Relaxed structures from a DFT study of Al on Hf's site in a stack of amorphous HfO2 between TaN(001) electrodes with 4.8 more O per nm²

They can include metastable forms and reference structures, such as a clean host or a free molecule. Learned potentials proposed many of the starting structures, and made any amorphous part.

A periodic cell (AlHf56N65O126Ta65), relaxed in r2SCAN:
313
Lattice="11.2093 0 0 0 11.2093 0 -0.2153 0.2225 28.7962" pbc="T T T"
Ta 10.761 0.128 0.016
Ta 3.626 1.125 0.036
Ta 7.118 6.255 0.029
N 5.822 1.315 0.064
Ta 7.881 1.892 0.078
Ta 1.044 2.765 0.116
Ta 5.512 3.577 0.07
Ta 9.707 4.26 0.135
Ta 1.958 9.747 0.073
N 4.137 10.157 0.128
N 8.341 10.784 0.105
N 3.261 3.231 0.17
N 0.58 4.875 0.234
N 5.033 5.714 0.165
N 9.263 6.579 0.244
N 2.325 7.609 0.246
N 6.821 8.344 0.2
N 11.023 9.212 0.175
N 2.842 5.41 1.547
N 0.195 7.039 2.016
N 6.193 10.386 2.05
Ta 1.61 0.514 2.086
N 3.704 1.262 2.139
Ta 10.257 2.36 2.092
Ta 7.593 3.906 2.065
N 4.551 7.977 2.104
N 8.956 8.753 2.088
N 10.576 0.106 2.337
Ta 5.896 1.34 2.328
N 8.109 1.743 2.271
Ta 3.176 3.457 2.306
N 5.402 3.564 2.31
N 7.047 6.072 2.254
N 2.029 9.509 2.274
Ta 4.059 10.238 2.27
Ta 8.303 10.772 2.263
N 1.153 2.755 2.394
N 9.782 4.479 2.432
Ta 0.837 4.998 2.361
Ta 4.834 5.737 2.386
Ta 9.204 6.639 2.383
Ta 2.409 7.328 2.357
Ta 6.788 8.312 2.355
Ta 11.119 9.166 2.367
N 1.595 0.619 4.304
Ta 3.732 0.893 4.269
N 10.091 2.205 4.309
N 7.505 3.991 4.333
Ta 0.326 7.074 4.291
Ta 4.535 7.781 4.335
Ta 7.899 1.787 4.438
Ta 7.261 6.248 4.438
Ta 8.752 8.625 4.392
Ta 6.328 10.617 4.365
N 8.554 10.85 4.408
N 3.166 3.078 4.518
Ta 5.25 3.709 4.512
Ta 2.858 5.341 4.527
Ta 1.835 9.687 4.468
N 4.118 9.985 4.537
Ta 10.688 0.122 4.621
N 5.733 1.564 4.591
Ta 1.024 2.689 4.638
N 0.648 4.905 4.584
N 9.465 6.533 4.572
N 2.415 7.568 4.626
N 6.585 8.417 4.632
N 10.882 9.126 4.571
Ta 9.706 4.385 4.677
N 5.078 5.797 4.697
N 3.539 0.959 6.499
N 6.282 10.607 6.549
Ta 1.397 0.693 6.609
N 7.913 1.803 6.622
Ta 10.112 2.432 6.618
Ta 7.756 4.014 6.587
N 0.262 7.049 6.645
N 4.454 7.933 6.603
N 8.806 8.763 6.634
N 1.998 9.768 6.631
Ta 8.437 10.809 6.599
Ta 3.388 3.125 6.73
N 5.58 3.694 6.673
Ta 0.62 4.763 6.724
N 2.78 5.351 6.75
N 7.163 6.203 6.662
Ta 9.323 6.773 6.736
Ta 11.027 9.29 6.741
Ta 5.644 1.508 6.806
Ta 4.183 10.114 6.838
N 10.473 0.251 6.933
N 1.127 2.768 6.943
Ta 2.332 7.615 6.866
Ta 6.56 8.389 6.863
N 9.772 4.619 7.034
Ta 4.981 5.786 6.984
N 1.571 0.54 8.744
N 10.136 2.366 8.74
N 8.382 10.85 8.717
Ta 3.784 0.968 8.828
Ta 8.047 2.126 8.78
N 7.626 4.125 8.79
N 0.669 5.088 8.837
Ta 6.308 10.36 8.808
N 3.102 3.068 8.86
Ta 5.262 3.655 8.917
Ta 7.176 6.178 8.904
N 9.298 6.804 8.869
Ta 4.587 7.854 8.944
Ta 1.977 9.556 8.897
N 5.961 1.462 8.982
Ta 2.855 5.236 9.008
Ta 0.374 7.264 8.982
N 2.52 7.374 9.032
N 10.89 9.235 8.978
N 6.878 8.313 9.063
N 4.109 9.982 9.053
Ta 10.377 11.189 9.141
N 4.994 5.754 9.288
Ta 9.896 4.507 9.356
Ta 0.941 2.441 9.46
Ta 8.797 8.742 9.715
O 11.107 0.973 10.647
O 7.952 2.213 10.774
O 11.038 3.566 10.808
O 6.206 10.528 10.8
O 4.031 0.802 10.907
O 5.134 3.485 10.878
O 2.667 4.978 10.941
O 7.163 5.898 10.886
O 9.415 10.3 10.907
O 0.648 7.178 11.014
O 2.199 9.637 10.953
O 9.724 5.434 11.08
O 4.666 7.896 11.061
O 1.902 2.242 11.152
Hf 6.022 1.325 11.331
O 8.483 8.105 11.472
Hf 5.268 5.969 11.578
Hf 4.229 9.949 11.616
Hf 0.66 5.271 11.966
Hf 3.414 3.133 12.272
Hf 0.806 0.959 12.474
Hf 1.328 8.563 12.527
Hf 8.775 2.591 12.614
Hf 8.598 6.276 12.552
O 0.196 10.265 12.685
Hf 9.329 9.636 12.839
O 7.493 1.079 12.868
O 5.186 2.361 13.014
O 7.848 4.338 13.006
O 5.237 10.959 13.043
O 4.326 4.918 13.057
O 6.474 6.699 13.067
O 1.837 4.103 13.245
O 10.343 7.955 13.202
O 10.53 1.928 13.329
O 3.175 9.165 13.277
O 2.546 1.381 13.397
O 1.61 6.626 13.363
O 10.491 5.419 13.492
O 7.711 8.993 14.143
Hf 5.95 1.063 14.31
O 9.414 10.857 14.462
Hf 3.004 5.255 14.595
O 8.473 2.612 14.713
O 4.26 6.987 14.654
O 8.394 6.306 14.78
Hf 6.3 7.601 14.834
O 1.16 8.7 14.819
Hf -0.094 6.844 14.864
Hf 7.404 4.352 15.036
O 0.64 0.442 15.199
O 3.292 3.229 15.19
Hf 2.495 1.229 15.417
Hf 3.221 8.516 15.407
Hf 9.953 1.421 15.501
O 4.422 0.693 15.601
O 5.155 9.228 15.683
O 7.039 0.194 15.781
O 6.076 3.069 15.87
O 1.723 6.404 15.863
O 10.031 8.397 15.906
Hf 8.333 9.834 15.958
O -0.027 2.901 16.102
O 6.294 5.92 16.084
Hf 0.359 9.867 16.272
O 2.509 10.32 16.539
O 10.559 5.772 16.62
O 7.401 8.119 16.684
O 8.41 4.385 16.836
O 3.752 5.165 16.769
Hf 8.645 6.507 16.894
O 9.861 10.913 16.905
Hf 4.293 3.233 17.004
Hf 5.456 10.763 17.065
O 2.634 1.964 17.294
O 3.594 7.686 17.292
O 9.036 1.928 17.409
Hf 10.441 3.892 17.548
O 5.429 1.593 17.844
Hf 2.141 6.256 17.896
Hf 5.285 6.409 17.881
O 0.896 8.819 17.931
O 7.2 10.222 17.932
Hf 7.273 2.758 18.066
O 0.645 0.428 18.31
O 1.3 4.372 18.31
O 5.736 4.271 18.39
O 9.494 7.525 18.403
O 7.366 6.304 18.644
Al 10.01 0.361 18.678
Hf 2.284 10.296 18.783
O 4.454 10.625 18.821
Hf 1.651 2.283 19.029
O 10.885 2.6 19.071
O 5.681 8.09 19.126
Hf 7.72 8.551 19.051
O 3.65 3.078 19.239
O 3.77 5.93 19.194
O 9.459 9.883 19.317
O 8.496 3.725 19.366
O 1.012 6.769 19.564
Hf 10.885 8.408 19.631
Hf 4.724 1.314 19.825
O 6.821 1.669 19.781
O 2.686 0.805 20.012
O 9.284 1.094 20.197
O 3.014 8.973 20.168
O 0.826 9.98 20.207
Hf 4.553 4.487 20.385
O 10.323 5.015 20.414
Hf 8.249 5.447 20.401
O 8.544 7.434 20.737
Hf 4.909 9.07 20.787
Hf 10.021 2.895 20.891
O 7.133 9.495 20.927
Hf 1.105 5.384 21.075
Hf 7.603 0.363 21.173
O 1.035 3.178 21.217
O 6.37 4.93 21.223
O 5.388 11.268 21.329
O 4.909 2.719 21.511
O 3.111 5.013 21.666
O 4.859 7.408 21.846
O 10.889 8.411 21.781
Hf 1.786 9.465 21.908
O 8.576 4.135 22.119
O 1.942 7.245 22.15
Hf 8.661 8.608 22.39
O 3.68 9.907 22.425
O 9.004 10.618 22.379
O 7.291 1.665 22.634
O 10.421 1.887 22.599
O 0.946 11.23 22.651
Hf 6.396 3.482 22.794
O 0.194 5.359 22.824
Hf 3.768 6.411 23.138
Hf 1.103 2.292 23.235
O 9.37 6.864 23.179
Hf 4.535 0.301 23.275
Hf 0.321 7.371 23.534
Hf 10.43 11.09 23.705
Hf 9.462 4.873 23.818
O 2.895 1.36 23.881
O 4.855 4.709 23.868
O 7.43 8.401 24.023
O 6.302 10.834 24.004
O 1.512 9.016 24.081
O 10.059 9.046 24.23
O 5.351 2.122 24.322
O 2.145 3.746 24.311
O 7.612 3.436 24.548
O 4.584 7.911 24.54
O 10.774 3.531 24.629
O 2.182 6.584 24.621
O 9.105 0.994 24.79
O 0.534 1.125 24.973
Hf 7.166 1.313 25.028
O 8.097 5.789 24.972
O 3.86 10.408 25.006
O 10.695 6.252 25.106
Hf 3.958 3.406 25.326
Hf 8.947 7.619 25.328
Hf 6.058 9.277 25.287
Hf 2.891 8.399 25.514
Hf 1.014 4.877 25.633
Hf 2.319 0.358 25.702
Hf 10.101 2.25 26.274
Hf 7.399 4.472 26.386
O 7.852 8.957 26.529
O 6.355 11.172 26.515
O 2.89 4.695 26.562
O 3.395 1.686 26.668
O 7.851 2.227 26.786
O 5.412 3.791 26.764
O 9.418 4.32 26.837
O 1.96 9.854 26.795
O 0.661 3.21 26.899
O 10.336 0.336 26.953
O 6.858 6.401 26.959
O 1.054 6.478 27.082
O 3.541 7.211 27.079
O 10.04 7.982 27.058
O 5.083 9.103 27.084
Ta 2.638 5.804 28.257
Ta 6.011 10.587 28.336
Ta 8.699 8.911 28.361
N 1.365 0.915 28.575
N 7.366 4.31 28.629
Ta -0.017 7.265 28.582
N 9.842 2.381 28.65
Ta 4.37 8.102 28.69

A periodic cell (AlHf56N65O126Ta65), relaxed in r2SCAN:
313
Lattice="11.2093 0 0 0 11.2093 0 -0.2153 0.2225 28.7962" pbc="T T T"
Ta 10.769 0.121 0.017
Ta 3.627 1.121 0.032
Ta 7.14 6.252 0.038
N 5.828 1.313 0.064
Ta 7.885 1.887 0.077
Ta 1.053 2.76 0.114
Ta 5.517 3.577 0.067
Ta 9.713 4.259 0.137
Ta 1.969 9.743 0.071
N 4.144 10.156 0.124
N 8.348 10.78 0.106
N 3.27 3.228 0.166
N 0.591 4.873 0.236
N 5.048 5.714 0.162
N 2.33 7.605 0.247
N 6.83 8.34 0.201
N 11.034 9.204 0.18
N 9.28 6.578 0.251
N 2.855 5.405 1.543
N 0.211 7.034 2.029
Ta 1.62 0.518 2.08
N 3.714 1.261 2.136
Ta 10.261 2.364 2.094
Ta 7.608 3.902 2.065
N 4.561 7.973 2.099
N 8.963 8.751 2.091
N 6.202 10.383 2.05
N 10.583 0.11 2.333
Ta 5.903 1.341 2.327
N 8.118 1.737 2.264
Ta 3.188 3.453 2.304
N 5.414 3.562 2.307
N 7.059 6.065 2.257
N 2.037 9.506 2.264
Ta 4.066 10.237 2.269
Ta 8.313 10.765 2.267
N 1.162 2.754 2.39
N 9.796 4.484 2.434
Ta 0.854 4.992 2.361
Ta 4.846 5.734 2.383
Ta 9.219 6.641 2.389
Ta 2.423 7.318 2.358
Ta 6.798 8.307 2.354
Ta 11.124 9.165 2.378
N 1.608 0.626 4.292
Ta 3.739 0.89 4.264
N 10.087 2.195 4.309
N 7.514 3.988 4.334
Ta 0.307 7.099 4.305
Ta 4.544 7.778 4.329
Ta 7.892 1.781 4.424
Ta 7.26 6.251 4.433
Ta 8.765 8.636 4.393
Ta 6.331 10.611 4.364
N 8.561 10.857 4.412
N 3.173 3.075 4.515
Ta 5.259 3.704 4.512
Ta 2.863 5.336 4.524
Ta 1.835 9.686 4.452
N 4.12 9.979 4.531
Ta 10.706 0.128 4.61
N 5.734 1.557 4.592
Ta 1.026 2.697 4.628
N 0.654 4.922 4.58
N 9.454 6.528 4.59
N 2.414 7.565 4.612
N 6.596 8.415 4.636
N 10.881 9.151 4.613
Ta 9.721 4.373 4.675
N 5.083 5.792 4.698
N 3.544 0.956 6.496
N 6.266 10.607 6.548
Ta 1.407 0.692 6.596
N 7.918 1.796 6.614
Ta 10.115 2.423 6.618
Ta 7.766 4.006 6.589
N 4.46 7.929 6.603
N 8.813 8.772 6.642
N 2.002 9.764 6.614
Ta 8.407 10.799 6.599
Ta 3.397 3.125 6.725
N 5.588 3.698 6.67
Ta 0.624 4.757 6.725
N 7.176 6.204 6.663
N 0.283 7.03 6.654
Ta 5.644 1.516 6.807
N 2.788 5.349 6.752
Ta 9.335 6.792 6.756
Ta 2.352 7.615 6.842
Ta 11.055 9.25 6.813
Ta 4.178 10.108 6.84
N 10.47 0.223 6.908
N 1.134 2.764 6.932
Ta 6.562 8.386 6.865
N 9.776 4.617 7.023
Ta 4.989 5.78 6.983
N 1.572 0.548 8.736
N 10.134 2.361 8.737
N 8.379 10.847 8.718
Ta 3.785 0.965 8.827
Ta 8.044 2.123 8.779
N 7.63 4.125 8.793
N 0.675 5.057 8.845
Ta 6.306 10.358 8.81
N 3.109 3.068 8.855
Ta 5.275 3.658 8.916
Ta 7.169 6.172 8.907
N 9.296 6.795 8.88
Ta 4.59 7.862 8.941
Ta 1.954 9.568 8.894
N 5.96 1.46 8.981
Ta 2.856 5.224 9.012
Ta 0.352 7.264 8.983
N 2.504 7.374 8.994
N 10.869 9.226 9.037
N 4.097 9.983 9.049
N 6.88 8.311 9.065
Ta 10.375 11.182 9.121
N 4.986 5.759 9.287
Ta 9.892 4.5 9.361
Ta 0.933 2.446 9.461
Ta 8.789 8.747 9.738
O 11.114 0.959 10.635
O 7.949 2.207 10.773
O 11.017 3.55 10.821
O 6.195 10.524 10.798
O 4.026 0.806 10.906
O 5.135 3.484 10.876
O 2.671 4.98 10.941
O 7.155 5.891 10.889
O 9.375 10.306 10.928
O 0.651 7.167 11.013
O 2.191 9.637 10.951
O 1.897 2.247 11.147
O 9.723 5.432 11.082
O 4.66 7.896 11.059
Hf 6.021 1.323 11.332
O 8.473 8.095 11.486
Hf 5.261 5.967 11.579
Hf 4.221 9.949 11.617
Hf 0.655 5.264 11.969
Hf 3.413 3.125 12.271
Hf 0.801 0.95 12.463
Hf 1.32 8.556 12.524
Hf 8.778 2.582 12.612
Hf 8.593 6.265 12.557
O 0.188 10.258 12.685
Hf 9.322 9.629 12.848
O 7.489 1.074 12.868
O 5.184 2.356 13.014
O 7.848 4.328 13.006
O 5.231 10.954 13.044
O 4.323 4.91 13.057
O 6.469 6.689 13.07
O 1.836 4.095 13.242
O 10.343 7.945 13.201
O 10.53 1.915 13.329
O 3.167 9.158 13.275
O 2.541 1.371 13.391
O 1.606 6.618 13.364
O 10.489 5.409 13.495
O 7.705 8.986 14.149
Hf 5.951 1.057 14.311
O 9.407 10.852 14.467
Hf 3 5.247 14.594
O 8.472 2.603 14.714
O 4.255 6.979 14.653
O 8.392 6.296 14.781
Hf 6.295 7.594 14.837
O 1.155 8.693 14.821
Hf -0.098 6.838 14.866
Hf 7.403 4.342 15.037
O 0.637 0.436 15.204
O 3.29 3.22 15.186
Hf 2.494 1.222 15.411
Hf 3.215 8.506 15.406
Hf 9.953 1.413 15.504
O 4.419 0.687 15.6
O 5.149 9.219 15.684
O 7.033 0.185 15.783
O 6.074 3.058 15.868
O 1.719 6.397 15.863
O 10.026 8.389 15.906
Hf 8.33 9.825 15.964
O -0.035 2.898 16.107
O 6.291 5.91 16.084
Hf 0.357 9.861 16.273
O 2.508 10.312 16.539
O 10.556 5.767 16.625
O 7.396 8.109 16.686
O 8.409 4.373 16.835
O 3.748 5.156 16.768
Hf 8.641 6.499 16.895
O 9.858 10.903 16.906
Hf 4.29 3.224 17.002
Hf 5.45 10.753 17.063
O 2.629 1.958 17.29
O 3.59 7.676 17.292
O 9.033 1.908 17.418
Hf 10.438 3.888 17.556
O 5.425 1.584 17.845
Hf 2.136 6.249 17.897
Hf 5.281 6.399 17.881
O 0.894 8.811 17.932
O 7.194 10.214 17.933
Hf 7.27 2.748 18.067
O 0.643 0.419 18.306
O 1.295 4.365 18.316
O 5.732 4.262 18.388
O 9.488 7.519 18.406
O 7.362 6.295 18.644
Al 10.001 0.364 18.674
Hf 2.28 10.288 18.782
O 4.45 10.616 18.823
Hf 1.648 2.272 19.026
O 10.882 2.585 19.072
O 5.678 8.081 19.127
Hf 7.716 8.544 19.052
O 3.646 3.069 19.238
O 3.766 5.921 19.194
O 9.454 9.878 19.317
O 8.498 3.718 19.36
O 1.008 6.764 19.565
Hf 10.881 8.406 19.631
Hf 4.721 1.306 19.824
O 6.817 1.664 19.783
O 2.682 0.797 20.011
O 9.279 1.088 20.2
O 3.01 8.964 20.168
O 0.823 9.976 20.208
Hf 4.548 4.478 20.385
O 10.32 5.007 20.414
Hf 8.244 5.439 20.399
O 8.534 7.424 20.74
Hf 4.904 9.064 20.785
Hf 10.021 2.887 20.892
O 7.129 9.488 20.928
Hf 1.101 5.377 21.073
Hf 7.602 0.355 21.174
O 1.03 3.171 21.218
O 6.366 4.92 21.221
O 5.385 11.26 21.329
O 4.904 2.71 21.512
O 3.108 5.007 21.665
O 4.855 7.401 21.845
O 10.884 8.404 21.78
Hf 1.783 9.458 21.908
O 8.572 4.125 22.116
O 1.938 7.239 22.151
Hf 8.656 8.599 22.392
O 3.675 9.901 22.425
O 9 10.609 22.384
O 7.287 1.656 22.636
O 10.417 1.881 22.602
O 0.939 11.222 22.651
Hf 6.392 3.474 22.795
O 0.191 5.353 22.824
Hf 3.765 6.405 23.136
Hf 1.099 2.282 23.236
O 9.368 6.856 23.179
Hf 4.535 0.294 23.273
Hf 0.315 7.366 23.535
Hf 10.427 11.077 23.709
Hf 9.462 4.863 23.813
O 2.891 1.347 23.878
O 4.853 4.703 23.866
O 7.425 8.389 24.025
O 6.302 10.827 24.003
O 1.506 9.011 24.081
O 10.053 9.034 24.233
O 5.347 2.115 24.322
O 2.144 3.736 24.312
O 7.609 3.424 24.548
O 4.581 7.903 24.54
O 10.774 3.522 24.63
O 2.177 6.577 24.619
O 9.105 0.985 24.791
O 0.533 1.115 24.976
Hf 7.166 1.306 25.028
O 8.091 5.774 24.959
O 3.862 10.4 25.007
O 10.69 6.243 25.107
Hf 3.957 3.403 25.326
Hf 8.937 7.603 25.331
Hf 6.056 9.273 25.288
Hf 2.888 8.389 25.513
Hf 1.012 4.87 25.632
Hf 2.321 0.351 25.701
Hf 10.103 2.243 26.275
Hf 7.405 4.466 26.386
O 7.855 8.961 26.526
O 6.353 11.169 26.516
O 2.89 4.692 26.56
O 3.398 1.682 26.664
O 7.856 2.221 26.786
O 5.415 3.792 26.764
O 9.423 4.314 26.837
O 1.963 9.845 26.794
O 0.663 3.204 26.899
O 10.335 0.328 26.955
O 6.898 6.404 26.962
O 1.053 6.478 27.081
O 3.542 7.205 27.077
O 10.04 7.981 27.057
O 5.092 9.094 27.088
Ta 2.637 5.801 28.254
Ta 6.016 10.583 28.338
Ta 8.7 8.914 28.356
N 1.368 0.907 28.566
N 7.372 4.303 28.63
Ta -0.015 7.266 28.579
N 9.849 2.375 28.655
Ta 4.376 8.093 28.691

A periodic cell (AlHf56N65O126Ta65), relaxed in r2SCAN:
313
Lattice="11.2093 0 0 0 11.2093 0 -0.2153 0.2225 28.7962" pbc="T T T"
Ta 10.763 0.127 0.016
Ta 3.625 1.124 0.035
Ta 7.127 6.256 0.032
N 5.823 1.316 0.064
Ta 7.881 1.892 0.077
Ta 1.046 2.765 0.115
Ta 5.513 3.58 0.069
Ta 9.708 4.26 0.135
Ta 1.961 9.747 0.072
N 4.14 10.158 0.126
N 8.341 10.784 0.105
N 3.263 3.232 0.169
N 0.583 4.876 0.233
N 5.039 5.716 0.164
N 9.268 6.58 0.245
N 2.327 7.61 0.247
N 6.824 8.345 0.201
N 11.025 9.211 0.177
N 2.845 5.411 1.546
N 0.2 7.04 2.018
Ta 1.613 0.517 2.085
N 3.706 1.265 2.138
Ta 10.258 2.363 2.092
Ta 7.597 3.907 2.065
N 4.554 7.978 2.103
N 8.959 8.754 2.09
N 6.195 10.387 2.053
N 10.578 0.108 2.336
Ta 5.897 1.342 2.327
N 8.111 1.743 2.268
Ta 3.179 3.459 2.306
N 5.405 3.566 2.309
N 7.051 6.073 2.256
N 2.031 9.511 2.272
Ta 4.06 10.241 2.269
Ta 8.306 10.771 2.264
N 1.155 2.756 2.393
N 9.785 4.483 2.433
Ta 0.841 4.999 2.359
Ta 4.837 5.739 2.386
Ta 9.21 6.642 2.384
Ta 2.413 7.328 2.357
Ta 6.792 8.314 2.355
Ta 11.121 9.168 2.37
N 1.599 0.625 4.301
Ta 3.734 0.896 4.268
N 10.089 2.204 4.309
N 7.507 3.992 4.333
Ta 0.323 7.08 4.293
Ta 4.535 7.782 4.334
Ta 7.896 1.788 4.434
Ta 7.262 6.252 4.438
Ta 8.755 8.63 4.393
Ta 6.329 10.619 4.366
N 8.556 10.854 4.41
N 3.167 3.08 4.517
Ta 5.251 3.712 4.512
Ta 2.86 5.344 4.527
Ta 1.834 9.692 4.465
N 4.119 9.987 4.534
Ta 10.693 0.125 4.619
N 5.733 1.565 4.591
Ta 1.024 2.694 4.635
N 0.651 4.91 4.583
N 9.464 6.534 4.577
N 2.414 7.571 4.622
N 6.586 8.419 4.632
N 10.882 9.133 4.582
Ta 9.711 4.385 4.677
N 5.081 5.799 4.697
N 3.54 0.961 6.498
N 6.276 10.611 6.549
Ta 1.4 0.696 6.605
N 7.914 1.805 6.62
Ta 10.111 2.433 6.618
Ta 7.758 4.015 6.587
N 0.268 7.046 6.646
N 4.455 7.934 6.603
N 8.807 8.769 6.636
N 1.999 9.77 6.627
Ta 8.427 10.809 6.599
Ta 3.39 3.129 6.729
N 5.581 3.699 6.671
Ta 0.619 4.765 6.725
N 2.781 5.354 6.75
N 7.165 6.207 6.663
Ta 9.325 6.782 6.741
Ta 5.643 1.515 6.806
Ta 11.035 9.28 6.761
Ta 4.181 10.116 6.838
N 10.471 0.246 6.926
N 1.129 2.771 6.94
Ta 2.337 7.617 6.859
Ta 6.561 8.391 6.863
N 9.771 4.622 7.032
Ta 4.98 5.787 6.984
N 1.571 0.547 8.741
N 10.134 2.37 8.739
N 8.381 10.851 8.718
Ta 3.784 0.97 8.828
Ta 8.045 2.13 8.78
N 7.625 4.129 8.791
N 0.671 5.081 8.84
Ta 6.307 10.362 8.809
N 3.103 3.072 8.857
Ta 5.265 3.66 8.917
Ta 7.176 6.182 8.906
N 9.297 6.807 8.873
Ta 4.584 7.86 8.944
Ta 1.972 9.564 8.896
N 5.96 1.464 8.98
Ta 2.856 5.238 9.009
Ta 0.367 7.268 8.981
N 2.514 7.378 9.023
N 10.885 9.237 8.994
N 6.88 8.318 9.063
N 4.105 9.986 9.053
Ta 10.377 11.191 9.135
N 4.994 5.76 9.288
Ta 9.893 4.511 9.358
Ta 0.938 2.45 9.459
Ta 8.796 8.75 9.724
O 11.11 0.975 10.641
O 7.946 2.216 10.773
O 11.031 3.566 10.812
O 6.202 10.529 10.798
O 4.03 0.807 10.908
O 5.133 3.483 10.877
O 2.673 4.988 10.942
O 7.16 5.903 10.887
O 9.406 10.308 10.914
O 0.646 7.182 11.014
O 2.195 9.643 10.952
O 1.902 2.252 11.149
O 9.722 5.438 11.08
O 4.662 7.902 11.06
Hf 6.024 1.327 11.332
O 8.48 8.111 11.479
Hf 5.265 5.977 11.579
Hf 4.226 9.955 11.618
Hf 0.661 5.275 11.965
Hf 3.419 3.133 12.272
Hf 0.804 0.966 12.468
Hf 1.323 8.57 12.527
Hf 8.776 2.597 12.611
Hf 8.595 6.281 12.553
O 0.193 10.273 12.686
Hf 9.326 9.646 12.848
O 7.5 1.073 12.866
O 5.192 2.361 13.016
O 7.847 4.346 13.002
O 5.239 10.959 13.044
O 4.331 4.917 13.058
O 6.472 6.71 13.066
O 1.84 4.108 13.242
O 10.342 7.965 13.208
O 10.527 1.928 13.327
O 3.169 9.171 13.278
O 2.546 1.38 13.392
O 1.608 6.632 13.362
O 10.492 5.426 13.49
O 7.711 9.005 14.154
Hf 5.959 1.061 14.311
O 9.427 10.853 14.483
Hf 3.006 5.257 14.592
O 4.257 6.992 14.649
O 8.466 2.618 14.701
O 8.391 6.315 14.776
Hf 6.299 7.609 14.835
O 1.155 8.707 14.823
Hf -0.092 6.849 14.864
Hf 7.4 4.36 15.034
O 0.642 0.447 15.211
O 3.296 3.228 15.184
Hf 2.499 1.229 15.412
Hf 3.216 8.513 15.409
Hf 9.95 1.432 15.503
O 4.427 0.693 15.6
O 5.152 9.228 15.688
O 7.041 0.196 15.789
O 6.08 3.07 15.876
O 1.727 6.411 15.859
O 10.029 8.398 15.924
Hf 8.337 9.837 15.976
O -0.019 2.908 16.087
O 6.285 5.925 16.077
Hf 0.358 9.876 16.276
O 2.511 10.318 16.542
O 10.564 5.77 16.614
O 7.402 8.119 16.691
O 8.405 4.406 16.828
O 3.749 5.162 16.765
Hf 8.652 6.512 16.892
O 9.858 10.928 16.933
Hf 4.292 3.23 17.002
Hf 5.458 10.761 17.068
O 2.633 1.962 17.29
O 3.593 7.683 17.293
O 9.022 1.983 17.357
Hf 10.43 3.882 17.535
O 5.426 1.59 17.845
Hf 2.142 6.243 17.891
Hf 5.284 6.408 17.879
O 0.898 8.815 17.932
O 7.201 10.218 17.94
Hf 7.269 2.759 18.058
O 0.658 0.413 18.315
O 1.302 4.363 18.307
O 5.734 4.271 18.386
O 9.497 7.497 18.427
O 7.359 6.302 18.64
Al 10.047 0.3 18.72
Hf 2.292 10.287 18.784
O 4.458 10.619 18.826
Hf 1.652 2.281 19.024
O 10.883 2.587 19.058
O 5.678 8.086 19.13
Hf 7.716 8.537 19.058
O 3.649 3.075 19.238
O 3.77 5.925 19.192
O 9.465 9.851 19.329
O 8.498 3.718 19.358
O 1.021 6.756 19.564
Hf 10.901 8.386 19.631
Hf 4.724 1.312 19.826
O 6.823 1.665 19.779
O 2.688 0.801 20.009
O 9.288 1.077 20.185
O 3.013 8.965 20.172
O 0.825 9.975 20.208
Hf 4.551 4.485 20.384
O 10.322 5.009 20.417
Hf 8.244 5.439 20.396
O 8.509 7.419 20.752
Hf 4.908 9.068 20.789
Hf 10.023 2.89 20.879
O 7.13 9.496 20.926
Hf 1.105 5.374 21.077
Hf 7.6 0.361 21.171
O 1.033 3.172 21.209
O 6.367 4.924 21.22
O 5.387 11.266 21.332
O 4.907 2.715 21.51
O 3.111 5.009 21.666
O 4.859 7.405 21.848
O 10.886 8.396 21.776
Hf 1.785 9.461 21.911
O 8.572 4.129 22.115
O 1.942 7.241 22.151
Hf 8.657 8.603 22.391
O 3.677 9.906 22.426
O 9.003 10.614 22.377
O 7.289 1.661 22.635
O 10.417 1.887 22.591
O 0.938 11.224 22.65
Hf 6.394 3.479 22.793
O 0.194 5.352 22.827
Hf 3.767 6.408 23.139
Hf 1.097 2.288 23.237
O 9.372 6.861 23.182
Hf 4.534 0.3 23.275
Hf 0.319 7.366 23.534
Hf 10.426 11.083 23.706
Hf 9.46 4.867 23.813
O 2.889 1.354 23.878
O 4.854 4.707 23.867
O 7.428 8.396 24.024
O 6.301 10.831 24.004
O 1.509 9.013 24.08
O 10.057 9.041 24.229
O 5.347 2.119 24.322
O 2.143 3.741 24.312
O 7.61 3.431 24.547
O 4.582 7.909 24.541
O 10.772 3.525 24.628
O 2.18 6.58 24.621
O 9.104 0.991 24.789
O 0.531 1.121 24.972
Hf 7.164 1.311 25.027
O 8.094 5.782 24.966
O 3.858 10.406 25.007
O 10.693 6.247 25.108
Hf 3.957 3.407 25.327
Hf 8.943 7.611 25.329
Hf 6.057 9.275 25.287
Hf 2.889 8.395 25.514
Hf 1.012 4.874 25.633
Hf 2.318 0.356 25.701
Hf 10.099 2.248 26.274
Hf 7.401 4.471 26.385
O 7.853 8.959 26.526
O 6.353 11.171 26.515
O 2.889 4.694 26.561
O 3.395 1.686 26.666
O 7.851 2.226 26.785
O 5.412 3.793 26.764
O 9.419 4.318 26.837
O 1.96 9.852 26.795
O 0.66 3.207 26.898
O 10.335 0.334 26.954
O 6.874 6.404 26.959
O 1.054 6.48 27.081
O 3.541 7.209 27.079
O 10.04 7.984 27.057
O 5.086 9.1 27.085
Ta 2.636 5.804 28.256
Ta 6.013 10.587 28.336
Ta 8.698 8.915 28.357
N 1.365 0.914 28.573
N 7.368 4.309 28.629
Ta -0.017 7.267 28.58
N 9.843 2.38 28.651
Ta 4.372 8.101 28.69
